Relaxed structures: Y2FeC2

In Y2FeC2, the spins of the Fe atoms were started parallel, alternating in sign from one plane of Fe to the next, or absent. Indices refer to the conventional cell of the ordered crystal (C2/m). The atoms, the lattice and the sizes of the moments relaxed in each state.

Y2FeC2 (C2/m), spins ferromagnetic, relaxed in PBEsol (VASP):
{"group": "C2/m", "cell": {"a": 10.76, "b": 4.973, "c": 6.609, "beta": 121.53}, "sites": [["C", "4i", 0.0163, 0.5, 0.2997], ["C", "4i", 0.1844, 0, 0.1079], ["Fe", "4i", 0.1289, 0.5, 0.6314], ["Y", "4i", 0.042, 0, 0.2847], ["Y", "4i", 0.1823, 0.5, 0.1123]]}

Y2FeC2 (C2/m), spins alternating (100) planes, relaxed in PBEsol (VASP):
{"group": "C2/m", "cell": {"a": 10.756, "b": 4.966, "c": 6.654, "beta": 121.83}, "sites": [["C", "4i", 0.0174, 0.5, 0.8013], ["C", "4i", 0.1834, 0, 0.6058], ["Fe", "4i", 0.1288, 0.5, 0.1322], ["Y", "4i", 0.0439, 0, 0.786], ["Y", "4i", 0.1824, 0.5, 0.61]]}

Y2FeC2 (C2/m), no spin, relaxed in PBEsol (VASP):
{"group": "C2/m", "cell": {"a": 10.742, "b": 4.961, "c": 6.644, "beta": 121.85}, "sites": [["C", "4i", 0.0174, 0.5, 0.3007], ["C", "4i", 0.1844, 0, 0.1075], ["Fe", "4i", 0.1284, 0.5, 0.6321], ["Y", "4i", 0.0436, 0, 0.2865], ["Y", "4i", 0.1819, 0.5, 0.1101]]}
